Relaxed structures from a DFT study of one Mg atom on free-standing monolayer InSe with one Se vacancy in the upper face

They can include metastable forms and reference structures, such as a clean host or a free molecule. Learned potentials proposed many of the starting structures, and made any amorphous part.

A slab (In32MgSe31), relaxed in r2SCAN+rVV10:
64
Lattice="16.0297 0 0 -8.0149 13.8821 0 0 0 19" pbc="T T F"
Se 1.991 3.559 6.315
Se -3.964 13.86 6.339
Se 12.041 0.006 6.385
Se -1.979 3.505 6.398
Se 4.009 6.974 6.433
Se -2.02 10.412 6.422
Se 1.983 10.408 6.389
Se -7.961 13.864 6.368
Se 8.028 0.007 6.471
Se 6.018 3.465 6.458
Se 10.034 3.452 6.481
Se 8.023 6.912 6.459
Se 12.003 6.943 6.479
Se -0.011 6.974 6.46
Se 9.969 10.423 6.514
Se 6.106 10.439 6.57
In 2.066 1.226 7.603
In 3.993 11.575 7.62
In 5.975 1.133 7.707
In 10.069 1.121 7.705
In 14.08 1.159 7.669
In 0.018 4.638 7.705
In 3.976 4.631 7.667
In 8.021 4.605 7.743
In 12.064 4.611 7.722
In -2.02 8.119 7.728
In 2.003 8.121 7.713
In 6.025 8.078 7.716
In -4.017 11.592 7.688
In -0.013 11.553 7.695
In 10 8.103 7.75
In 8.077 11.702 7.899
In 14.776 1.211 10.386
In 1.671 1.272 10.38
In 3.929 11.525 10.383
In 5.86 1.127 10.498
In 9.997 1.146 10.507
In 3.955 4.577 10.458
In 8.022 4.56 10.532
In 12.075 4.566 10.508
In 0.013 4.703 10.513
In 5.963 7.862 10.485
In -2.058 8.137 10.512
In 1.993 8.129 10.507
In 9.973 8.08 10.53
In -4.078 11.594 10.474
In -0.056 11.559 10.482
In 8.054 11.88 10.762
Se 12.335 0.035 11.579
Se 3.724 0.05 11.683
Se 5.86 10.234 11.684
Se -1.935 3.437 11.77
Se 5.967 3.441 11.761
Se 10.054 3.421 11.807
Se 1.983 3.504 11.798
Se 3.929 6.863 11.796
Se 7.998 6.87 11.828
Se 12.002 6.905 11.773
Se -0.029 7.017 11.782
Se 10.012 10.394 11.807
Se -2.069 10.461 11.781
Se 1.969 10.462 11.781
Se -0.057 13.88 11.752
Mg 6.185 12.6 12.685

A slab (In32MgSe31), relaxed in r2SCAN+rVV10:
64
Lattice="16.0297 0 0 -8.0149 13.8821 0 0 0 19" pbc="T T F"
Se -2.029 3.57 6.616
Se 2.026 3.571 6.614
Se 4.051 0.013 6.68
Se 8.014 0.028 6.734
Se 11.977 0.013 6.681
Se -4.018 6.997 6.745
Se 4.015 6.997 6.745
Se 6.018 3.523 6.779
Se 10.008 3.523 6.779
Se -0.002 6.974 6.765
Se -2.027 10.438 6.799
Se 2.023 10.438 6.799
Se 8.013 7.053 6.856
Se 6.078 10.518 6.904
Se 9.949 10.518 6.903
Se -0.001 0.122 6.953
In -0.001 4.604 7.95
In 6.005 1.173 8.005
In 10.022 1.173 8.005
In 2.138 1.312 8.034
In 13.89 1.311 8.034
In 3.966 4.667 8
In 8.013 4.7 8.019
In 12.06 4.667 8
In -2.005 8.113 8.043
In 2.001 8.114 8.043
In -0.002 11.608 8.027
In 5.955 8.18 8.065
In 10.072 8.18 8.065
In -4.015 11.655 8.053
In 4.011 11.655 8.054
In 8.013 11.696 8.338
In -0.002 4.471 10.749
In 2.157 0.96 10.824
In 13.87 0.96 10.825
In 6.057 1.183 10.795
In 9.97 1.183 10.795
In 3.922 4.533 10.788
In 12.103 4.533 10.788
In 8.013 4.651 10.802
In -1.967 8.05 10.827
In 1.963 8.05 10.827
In 5.752 8.091 10.836
In 10.274 8.091 10.836
In -0.002 11.577 10.807
In -3.925 11.661 10.846
In 3.921 11.661 10.847
In 8.013 13.087 10.777
Se 8.013 0.004 12.095
Se 1.971 3.313 12.073
Se 14.055 3.313 12.072
Se 6.016 3.519 12.071
Se 10.01 3.519 12.072
Se -3.907 6.81 12.145
Se -0.002 6.804 12.053
Se 3.903 6.81 12.144
Se 8.013 7.148 12.06
Se -1.962 10.377 12.084
Se 1.958 10.376 12.084
Se 4.185 0.023 12.218
Se 11.841 0.022 12.218
Mg 8.013 9.756 12.386
Se -5.648 10.291 12.361
Se 5.644 10.29 12.362

A slab (In32MgSe31), relaxed in r2SCAN+rVV10:
64
Lattice="16.0297 0 0 -8.0149 13.8821 0 0 0 19" pbc="T T F"
Se -1.967 3.622 6.481
Se 1.977 3.481 6.637
Se 4.007 13.839 6.586
Se 6.005 3.429 6.709
Se 10.043 3.438 6.706
Se 4.005 6.917 6.684
Se 8.034 6.875 6.683
Se -4.002 6.984 6.674
Se 0.02 7.014 6.695
Se -2 10.449 6.689
Se 2.042 10.434 6.688
Se 8.035 13.769 6.65
Se -4.019 13.867 6.699
Se 8.023 0.015 6.76
Se 6.099 10.373 6.763
Se 9.979 10.416 6.761
In 14.047 1.255 7.656
In 10.099 1.114 7.946
In 1.967 1.157 7.949
In 3.977 4.593 7.944
In 12.074 4.645 7.888
In 0.005 4.674 7.919
In 4.076 11.557 7.938
In 5.97 1.128 8.011
In 8.017 4.576 7.975
In 6.03 8.03 7.96
In -2.004 8.142 7.963
In 2.042 8.127 7.973
In 10.005 8.084 7.967
In -4.022 11.561 7.988
In 0.022 11.554 7.975
In 8.031 11.568 8.196
In 14.471 1.584 10.362
In 1.446 1.225 10.713
In 10.129 1.151 10.75
In 3.955 4.552 10.733
In 12.045 4.664 10.679
In 0.024 4.794 10.735
In 6.006 7.908 10.733
In 10.003 8.018 10.744
In 4.172 11.521 10.719
In 5.857 1.108 10.8
In 8.008 4.519 10.762
In -2.022 8.187 10.751
In 2.066 8.172 10.762
In -4.07 11.58 10.771
In 0.036 11.582 10.755
In 8.086 11.56 11.082
Se 12.561 0.072 11.824
Se 3.663 0.051 11.936
Se 8.048 0.034 11.99
Se 5.967 3.425 12.046
Se 10.097 3.441 12.012
Se 1.924 3.503 12.036
Se -1.98 3.614 12.006
Se 3.967 6.85 12.03
Se 8.029 6.82 12.041
Se -3.982 6.932 12.009
Se 0.017 7.083 12.023
Se 5.977 10.162 12.045
Se -2 10.498 12.04
Se 2.096 10.511 12.023
Se -5.912 10.247 12.115
Mg 7.089 13.66 12.519

A slab (In32MgSe31), relaxed in r2SCAN+rVV10:
64
Lattice="16.0297 0 0 -8.0149 13.8821 0 0 0 19" pbc="T T F"
Mg 6.061 12.755 6.312
Se 2.025 3.543 6.961
Se -3.933 13.84 6.999
Se 6.029 3.492 7.103
Se 10.026 3.487 7.133
Se 13.988 3.498 7.055
Se -0.008 6.94 7.118
Se 4.032 6.99 7.139
Se -2.016 10.406 7.147
Se 0.041 13.856 7.116
Se -0.01 0.114 7.18
Se 8.018 7.004 7.16
Se 11.972 6.979 7.179
Se 2.029 10.408 7.183
Se -6.055 10.495 7.243
Se 3.992 13.834 7.213
Se 6.034 10.502 7.404
In 6.011 1.144 8.334
In 0.012 4.586 8.329
In 3.982 4.63 8.351
In 12.049 4.649 8.421
In 8.013 4.661 8.395
In -2.004 8.093 8.42
In 1.981 8.071 8.429
In -0.017 11.543 8.429
In 9.912 1.234 8.466
In 2.306 1.34 8.473
In 6.014 7.977 8.548
In 10.008 8.167 8.499
In -3.981 11.626 8.459
In 13.996 1.347 8.659
In 3.878 11.55 8.675
In 8.161 11.73 8.74
In 6.009 1.148 11.124
In -0.007 4.438 11.125
In 3.952 4.535 11.149
In 12.071 4.55 11.215
In 8.012 4.679 11.181
In -2.006 8.027 11.2
In 1.961 8.011 11.213
In -0.026 11.511 11.219
In 1.937 0.746 11.279
In 10.02 1.136 11.256
In 6.009 8.201 11.343
In 9.977 8.233 11.289
In -4.01 11.578 11.268
In 8.039 12.425 11.445
In 14.11 0.712 11.478
In 3.955 11.527 11.47
Se 1.983 3.254 12.363
Se 14.056 3.27 12.435
Se 6.016 3.465 12.397
Se -0.025 6.766 12.418
Se 3.988 6.869 12.443
Se -0.029 13.857 12.423
Se 9.997 3.479 12.451
Se 11.994 6.911 12.452
Se 8.011 6.959 12.516
Se -2.012 10.331 12.482
Se 6.095 10.518 12.528
Se -6.109 10.586 12.49
Se -3.847 13.87 12.548
Se 1.904 10.289 12.551
Se 3.824 13.845 12.688

A slab (In32MgSe31), relaxed in r2SCAN+rVV10:
64
Lattice="16.0297 0 0 -8.0149 13.8821 0 0 0 19" pbc="T T F"
Se -7.887 13.808 5.946
Se -2.023 3.596 6.163
Se 3.888 13.835 6.162
Se 7.985 0.009 6.338
Se 2.003 3.466 6.292
Se 5.993 3.479 6.342
Se 9.976 3.495 6.312
Se 0.008 6.964 6.292
Se 7.998 6.952 6.342
Se 11.999 6.962 6.338
Se -6.002 10.402 6.303
Se -1.995 10.406 6.29
Se 1.988 10.393 6.292
Se 6.014 10.414 6.292
Se -3.994 13.879 6.302
Se 4.009 6.94 6.369
Mg 14.085 1.122 6.736
In 1.909 1.096 7.487
In 10.037 1.158 7.533
In -0.028 4.621 7.508
In 12.03 4.61 7.533
In 3.998 11.595 7.508
In 8.02 11.681 7.487
In 5.98 1.159 7.605
In 3.975 4.609 7.614
In 7.986 4.644 7.615
In -1.997 8.103 7.573
In 1.987 8.107 7.599
In 6.01 8.135 7.614
In 10.001 8.123 7.605
In -3.998 11.563 7.563
In -0.001 11.56 7.573
In 14.04 1.146 9.66
In 1.653 0.879 10.304
In 9.997 1.203 10.329
In 0.013 4.611 10.296
In 11.971 4.622 10.329
In -3.991 11.558 10.348
In 4.027 11.565 10.296
In 8.079 12.01 10.304
In 5.938 1.162 10.386
In 3.949 4.566 10.403
In 7.961 4.658 10.406
In -1.993 8.094 10.362
In 1.997 8.101 10.383
In 6.035 8.178 10.403
In 9.977 8.158 10.386
In 0.008 11.56 10.361
Se 12.198 0.081 11.441
Se 14.043 3.277 11.44
Se 3.87 0.003 11.579
Se 8.013 0.01 11.619
Se 1.895 3.273 11.556
Se -0.004 6.894 11.641
Se 4.01 6.939 11.636
Se 12.012 6.937 11.619
Se 2.042 10.438 11.64
Se 9.947 10.528 11.579
Se 6.126 10.603 11.556
Se 5.975 3.465 11.691
Se 9.995 3.484 11.655
Se 8.001 6.974 11.691
Se -1.994 10.405 11.653
In 14.671 0.787 13.054

A slab (In32MgSe31), relaxed in r2SCAN+rVV10:
64
Lattice="16.0297 0 0 -8.0149 13.8821 0 0 0 19" pbc="T T F"
Mg 5.999 12.748 6.095
Se 4.053 0 7.402
Se 2.006 3.509 7.428
Se 5.961 10.421 7.448
Se 10.021 10.384 7.428
Se 8.039 13.825 7.371
Se 8.043 0.007 7.503
Se -1.97 3.424 7.534
Se 6.035 3.476 7.479
Se 10.053 3.457 7.505
Se -0.009 6.938 7.481
Se 3.999 6.946 7.486
Se 8.026 6.931 7.487
Se 12.025 6.903 7.52
Se -2.008 10.41 7.459
Se 1.999 10.419 7.494
Se 4.075 13.857 7.589
In 2.078 1.189 8.732
In 6.005 1.154 8.745
In 4.006 4.614 8.738
In -4.023 11.582 8.706
In 9.985 1.187 8.83
In 0.03 4.631 8.786
In 8.039 4.617 8.768
In 12.063 4.593 8.813
In 6.016 8.039 8.771
In -2.004 8.106 8.76
In 1.983 8.093 8.765
In 10.03 8.106 8.767
In 8.06 11.517 8.826
In -0.024 11.563 8.763
In 14.166 1.157 8.917
In 3.964 11.505 8.875
In 5.938 1.17 11.536
In 4.009 4.625 11.524
In -2.041 8.135 11.544
In -4.118 11.635 11.492
In -0.064 11.577 11.549
In 10.109 1.137 11.622
In 1.663 1.237 11.574
In 12.104 4.543 11.602
In 0.004 4.639 11.582
In 8.055 4.611 11.555
In 1.963 8.107 11.554
In 6.018 8.11 11.565
In 9.98 8.168 11.556
In 7.777 11.869 11.641
In 14.621 0.8 11.677
In 3.974 11.547 11.666
Se 3.824 0.076 12.726
Se 9.865 10.552 12.749
Se 7.989 0.018 12.791
Se 12.189 0.011 12.797
Se -1.904 3.296 12.791
Se 6.019 3.481 12.805
Se 3.99 6.947 12.788
Se 8.02 6.934 12.821
Se 11.998 6.938 12.791
Se -0.048 6.973 12.831
Se -2.115 10.469 12.789
Se 10.049 3.463 12.863
Se 2.028 3.551 12.868
Se 1.917 10.411 12.854
Se 5.962 10.363 12.905

A slab (In32MgSe31), relaxed in r2SCAN+rVV10:
64
Lattice="16.0297 0 0 -8.0149 13.8821 0 0 0 19" pbc="T T F"
Se 2.059 3.691 6.61
Se 0.127 0.24 6.709
Se -3.856 13.863 6.71
Se -5.956 10.463 6.845
Se 6.053 3.513 6.898
Se 10.043 3.46 6.912
Se 13.992 3.481 6.863
Se -0.013 6.966 6.918
Se 4.023 7.022 6.933
Se -1.964 10.395 6.856
Se 4.05 13.796 6.94
Se 0.102 13.85 6.893
Se 7.981 6.98 6.966
Se 11.957 6.971 6.964
Se 2.042 10.385 6.988
Se 6.15 10.478 7.671
In 2.242 1.4 7.904
In 6.078 1.149 8.087
In 0.034 4.589 8.07
In 3.991 4.651 8.115
In -3.928 11.617 8.123
In 10.089 1.15 8.19
In 14.099 1.16 8.165
In 8.062 4.632 8.197
In 12.036 4.632 8.202
In -2.024 8.112 8.183
In 9.973 8.198 8.215
In -0.009 11.55 8.19
In 8.525 12.053 8.247
In 1.984 8.069 8.252
In 5.992 7.898 8.41
In 3.839 11.643 8.423
Mg 6.635 10.915 10.162
In 2.233 1.076 10.669
In 6.115 1.141 10.868
In -0.027 4.427 10.859
In 3.916 4.481 10.909
In -4.083 11.59 10.925
In 14.071 0.714 10.968
In 10.056 1.118 10.982
In 12.034 4.538 10.989
In 8.053 4.636 10.985
In 1.881 7.955 11.041
In -2.091 8.052 10.958
In 9.869 8.242 11.01
In -0.142 11.503 10.98
In 8.42 12.918 11.023
In 5.819 7.818 11.204
In 3.678 11.473 11.242
Se 14.05 3.183 12.117
Se 9.746 10.705 12.101
Se 4.147 0.027 12.163
Se 1.948 3.251 12.151
Se 6.011 3.448 12.158
Se -0.149 6.736 12.188
Se 11.897 6.939 12.189
Se -2.147 10.357 12.246
Se 0.028 13.831 12.218
Se 10.016 3.424 12.272
Se 5.722 10.189 12.345
Se 3.79 6.687 12.372
Se 8.007 6.911 12.354
Se 1.709 10.238 12.39
Se 3.946 13.823 12.386

A slab (In32MgSe31), relaxed in r2SCAN+rVV10:
64
Lattice="16.0297 0 0 -8.0149 13.8821 0 0 0 19" pbc="T T F"
Se -1.994 3.523 6.731
Se 1.99 3.522 6.733
Se -5.962 10.397 6.731
Se 5.958 10.396 6.731
Se -3.97 13.847 6.732
Se 3.966 13.847 6.732
Se 5.997 3.463 6.807
Se 10.03 3.463 6.806
Se -3.998 6.948 6.766
Se -0.001 6.925 6.842
Se 3.994 6.948 6.766
Se 8.013 6.957 6.806
Se -2.02 10.421 6.842
Se 2.016 10.42 6.842
Se -0.002 13.87 6.766
Se 16.028 0 7.428
In 6.018 1.127 8.052
In 10.009 1.127 8.051
In -0.002 4.592 8.096
In 3.984 4.65 8.051
In 8.013 4.628 8.053
In 12.043 4.65 8.051
In -2.012 8.094 8.083
In 2.009 8.094 8.084
In 5.98 8.107 8.05
In 10.047 8.107 8.05
In -4.04 11.587 8.097
In -0.002 11.578 8.084
In 4.036 11.586 8.096
In 2.331 1.347 8.205
In 13.694 1.348 8.204
In 8.013 11.188 8.204
Mg 16.026 -0.001 9.955
In 6.018 1.145 10.844
In 10.007 1.145 10.843
In 3.999 4.642 10.843
In 8.013 4.628 10.83
In 12.027 4.643 10.843
In 5.994 8.096 10.842
In 10.033 8.097 10.843
In -0.002 4.589 10.904
In -2.016 8.092 10.863
In 2.014 8.091 10.863
In -4.043 11.588 10.905
In -0.002 11.583 10.863
In 4.039 11.588 10.904
In 2.137 1.235 11.11
In 13.886 1.236 11.109
In 8.013 11.408 11.108
Se 8.013 0.008 12.143
Se 6.008 3.47 12.097
Se 10.019 3.47 12.096
Se -0.002 6.939 12.121
Se 4.012 6.938 12.142
Se 8.013 6.944 12.096
Se 12.015 6.938 12.142
Se -2.007 10.413 12.121
Se 2.003 10.413 12.121
Se -2.043 3.579 12.269
Se 2.039 3.579 12.268
Se -5.938 10.325 12.269
Se 5.933 10.325 12.269
Se -3.897 13.861 12.269
Se 3.893 13.86 12.268

A slab (In32MgSe31), relaxed in r2SCAN+rVV10:
64
Lattice="16.0297 0 0 -8.0149 13.8821 0 0 0 19" pbc="T T F"
Se -3.815 13.831 6.433
Se 0.18 0.055 6.505
Se 2.066 3.616 6.506
Se -1.961 3.414 6.713
Se 6.082 3.493 6.689
Se -0.005 6.922 6.696
Se 4.061 7.025 6.697
Se -1.985 10.375 6.691
Se 10.031 10.38 6.688
Se 12.106 0 6.836
Se 10.064 3.422 6.804
Se 12.024 6.888 6.775
Se 8.035 6.954 6.763
Se 2.006 10.41 6.758
Se 5.987 10.489 6.804
Se 0.119 13.876 6.791
In 2.272 1.252 7.726
In 6.032 1.141 7.906
In 0.06 4.579 7.944
In 4.04 4.665 7.896
In -3.984 11.624 7.874
In 8.087 11.714 7.861
In 14.241 1.093 8.009
In 8.057 4.624 8.023
In 12.104 4.561 8.036
In -1.986 8.078 7.994
In 1.996 8.066 7.971
In 10.047 8.104 8.028
In 6.045 8.153 8.002
In -0.018 11.542 8.013
In 10.11 1.134 8.121
In 3.959 11.588 8.09
In 1.95 1.329 10.492
In 15.22 0.942 10.612
In 5.878 1.156 10.689
In 0.008 4.535 10.744
In 4.056 4.677 10.684
In -4.122 11.636 10.666
In 7.884 11.8 10.667
In 12.126 4.443 10.822
In 8.06 4.616 10.81
In 1.899 7.966 10.751
In -2.062 8.06 10.774
In 5.991 8.066 10.786
In 9.988 8.121 10.814
In -0.159 11.518 10.796
In 9.979 1.106 10.916
In 3.647 11.458 10.869
Se 3.81 0.062 11.922
Se 14.163 3.114 11.966
Se 2.107 3.531 11.979
Se 6.007 3.464 11.99
Se -0.094 6.833 12.045
Se 11.994 6.85 12.032
Se 3.985 6.96 12.046
Se -2.203 10.399 12.018
Se 9.856 10.553 11.961
Se -0.181 13.864 12.014
Se 10.046 3.448 12.13
Se 7.99 6.955 12.093
Se 1.742 10.203 12.111
Se 5.903 10.487 12.067
Mg 5.835 13.135 12.424
Se 3.409 13.503 12.567

A slab (In32MgSe31), relaxed in r2SCAN+rVV10:
64
Lattice="16.0297 0 0 -8.0149 13.8821 0 0 0 19" pbc="T T F"
Se -2.072 3.589 6.619
Se 2.021 3.591 6.616
Se -3.955 13.801 6.695
Se -0.025 13.827 6.744
Se 3.906 13.802 6.697
Se 5.989 3.453 6.826
Se 9.99 3.453 6.826
Se -0.026 6.938 6.833
Se 4.025 6.999 6.807
Se 11.954 6.999 6.807
Se 7.99 6.975 6.894
Se -2.062 10.398 6.87
Se 2.012 10.398 6.871
Se 6.04 10.462 6.977
Se 9.939 10.463 6.978
Se -0.023 0.189 7.629
In 6.013 1.096 8.04
In 9.967 1.096 8.041
In -0.025 4.557 7.992
In 3.974 4.672 8.041
In 12.004 4.673 8.042
In 2.397 1.43 8.089
In 13.584 1.429 8.093
In 7.99 4.62 8.095
In -2.04 8.074 8.108
In 1.989 8.074 8.108
In -0.026 11.55 8.093
In 5.979 8.106 8.185
In 10 8.105 8.184
In -4.031 11.607 8.172
In 3.981 11.607 8.173
In 7.989 11.466 8.439
In 7.993 13.675 10.384
In 6.041 1.087 10.836
In 9.94 1.086 10.837
In -0.026 4.449 10.796
In 3.947 4.561 10.835
In 12.031 4.561 10.836
In 2.35 1.098 10.87
In 13.636 1.095 10.874
In 7.99 4.609 10.87
In -2.024 8.008 10.887
In 1.974 8.008 10.887
In -0.025 11.513 10.877
In 5.927 8.032 10.979
In 10.05 8.034 10.979
In -4.022 11.535 10.972
In 3.971 11.534 10.974
Mg 7.986 10.976 11.395
Se 5.977 3.416 12.086
Se 10.002 3.416 12.088
Se -0.025 6.774 12.086
Se 1.981 3.377 12.152
Se 13.997 3.377 12.152
Se 3.941 6.825 12.196
Se 12.037 6.827 12.196
Se 7.989 6.896 12.199
Se -1.991 10.319 12.158
Se 1.94 10.319 12.16
Se -0.025 13.819 12.166
Se -3.843 13.816 12.305
Se 3.793 13.815 12.306
Se -5.868 10.277 12.38
Se 5.814 10.274 12.383

A slab (In32MgSe31), relaxed in r2SCAN+rVV10:
64
Lattice="16.0297 0 0 -8.0149 13.8821 0 0 0 19" pbc="T T F"
Se -7.703 13.657 6.54
Mg 14.229 1 6.737
Se -4.006 6.974 7.021
Se -0.067 13.796 7.02
Se 1.991 3.41 7.054
Se 5.991 3.408 7.077
Se 9.958 3.459 7.114
Se 13.979 3.495 7.096
Se 0.014 6.873 7.072
Se 4.032 6.882 7.105
Se 8.02 6.922 7.077
Se -1.964 10.344 7.07
Se 10.05 10.349 7.101
Se 2.033 10.367 7.074
Se 6.019 10.386 7.055
Se -3.978 13.819 7.101
Se 3.927 13.847 7.098
In 1.904 1.041 8.265
In 2.012 8.048 8.343
In 8.028 11.645 8.266
In 5.998 1.1 8.376
In 9.821 1.135 8.376
In 0.036 4.57 8.375
In 3.987 4.552 8.361
In 7.936 4.627 8.368
In 11.905 4.74 8.375
In -1.979 8.044 8.356
In 6.027 8.086 8.362
In 10.022 8.07 8.378
In -3.965 11.499 8.363
In 0.021 11.507 8.356
In 4.037 11.501 8.376
In 12.739 1.853 9.3
In 1.754 0.719 11.094
In 3.969 4.482 11.15
In -1.955 8.008 11.15
In 2.04 8.032 11.125
In -3.916 11.47 11.146
In 8.232 11.936 11.094
In 6.023 1.084 11.161
In 10.042 1.078 11.197
In 0 4.51 11.158
In 7.972 4.608 11.152
In 12.064 4.577 11.196
In 6.079 8.137 11.15
In 10.048 8.058 11.163
In 0.063 11.504 11.15
In 4.07 11.563 11.16
In 14.473 0.854 11.274
Se 1.948 3.157 12.296
Se 6.215 10.55 12.296
Se 6.004 3.4 12.437
Se 10.003 3.435 12.379
Se 14.058 3.368 12.441
Se 0.061 6.842 12.407
Se 4.057 6.868 12.361
Se 8.033 6.916 12.438
Se -1.917 10.317 12.428
Se 2.082 10.342 12.406
Se -5.989 10.406 12.367
Se -4.03 13.8 12.364
Se 4.071 13.841 12.443
Se -3.97 6.911 12.458
Se 0.005 13.797 12.46

A slab (In32MgSe31), relaxed in r2SCAN+rVV10:
64
Lattice="16.0297 0 0 -8.0149 13.8821 0 0 0 19" pbc="T T F"
Se 2.054 3.624 6.649
Se -3.848 13.844 6.65
Se 4.032 7.036 6.817
Se 0.096 13.851 6.816
Se -2.003 3.474 6.867
Se 6.052 3.491 6.865
Se 10.06 3.463 6.896
Se -0.019 6.914 6.894
Se 12.004 6.927 6.907
Se 8.032 6.975 6.895
Se -6.005 10.404 6.865
Se -2.033 10.402 6.893
Se 1.996 10.404 6.897
Se 5.982 10.446 6.885
Se 4.025 13.834 6.883
Se 0.192 0.108 7.197
In 6.088 1.114 8.047
In 4.011 4.711 8.049
In 10.048 1.141 8.15
In 0.075 4.56 8.109
In 8.051 4.645 8.141
In 1.993 8.079 8.142
In -0.019 11.563 8.141
In -4.025 11.66 8.107
In 13.915 1.221 8.216
In 2.681 1.546 8.24
In 12.052 4.625 8.192
In -2.012 8.09 8.159
In 6.015 8.126 8.152
In 10.035 8.119 8.192
In 8.02 11.437 8.214
In 3.98 11.55 8.214
Mg 0.256 0.147 9.682
In 6.037 1.156 10.841
In 4.021 4.646 10.843
In 9.99 1.131 10.937
In 0.029 4.473 10.916
In 8.065 4.653 10.921
In 1.94 8.013 10.926
In -2.059 8.063 10.931
In 5.978 8.081 10.939
In -0.104 11.552 10.925
In -4.125 11.665 10.913
In 12.079 4.538 10.986
In 9.973 8.186 10.985
In 3.847 11.473 11.014
In 13.98 0.736 11.141
In 7.628 11.737 11.139
In 2.144 1.238 11.179
Se 6.028 3.477 12.105
Se 14.088 3.224 12.188
Se 10.025 3.439 12.223
Se -0.073 6.824 12.158
Se 3.982 6.926 12.196
Se 11.976 6.911 12.212
Se 7.995 6.957 12.224
Se 1.834 10.311 12.23
Se -2.14 10.403 12.158
Se 9.837 10.584 12.184
Se -0.025 13.864 12.194
Se 4.164 0.016 12.306
Se 2.1 3.595 12.311
Se 5.823 10.314 12.351
Se 3.83 13.763 12.35

A slab (In32Se31), relaxed in r2SCAN+rVV10:
63
Lattice="16.0297 0 0 -8.0149 13.8821 0 0 0 19" pbc="T T F"
Se 8.012 13.839 6.708
Se 2.002 3.433 6.92
Se 6.015 3.428 6.947
Se 10.016 3.427 6.948
Se 14.028 3.43 6.921
Se -0.002 6.907 6.913
Se 8.014 6.892 6.947
Se -1.998 10.364 6.911
Se 1.993 10.363 6.913
Se 6.004 10.364 6.919
Se 10.021 10.366 6.92
Se -4.006 13.836 6.922
Se 4.004 13.835 6.921
Se 4.01 6.894 6.961
Se 12.017 6.894 6.962
Se -0.001 13.843 6.961
In 1.933 1.076 8.12
In 14.092 1.074 8.13
In 8.012 11.602 8.119
In 5.995 1.113 8.219
In 10.034 1.113 8.219
In -0.001 4.597 8.188
In 4.001 4.57 8.218
In 8.016 4.582 8.23
In 12.031 4.569 8.219
In -1.996 8.061 8.205
In 1.993 8.059 8.206
In 6.019 8.065 8.218
In 10.009 8.066 8.219
In -3.999 11.519 8.187
In -0.003 11.514 8.205
In 3.995 11.518 8.187
In 14.345 0.928 10.941
In 1.704 0.952 10.934
In 8.004 11.863 10.933
In 5.955 1.114 11.005
In 10.077 1.112 11.005
In 3.983 4.536 11.004
In 12.052 4.531 11.005
In 0 4.582 10.97
In 8.017 4.582 11.021
In -1.999 8.059 10.993
In 1.995 8.058 10.994
In 6.039 8.097 11.004
In 9.989 8.101 11.005
In -4.013 11.527 10.97
In -0.003 11.517 10.993
In 4.008 11.525 10.969
Se 1.945 3.298 12.203
Se 14.09 3.288 12.198
Se 4.012 6.894 12.244
Se 12.016 6.892 12.242
Se 6.093 10.482 12.202
Se 9.927 10.49 12.199
Se 0 13.845 12.243
Se -4.16 13.856 12.199
Se 4.159 13.852 12.198
Se 6.001 3.421 12.292
Se 10.031 3.418 12.292
Se -0.002 6.883 12.273
Se 8.014 6.908 12.292
Se -2.02 10.376 12.274
Se 2.014 10.375 12.273
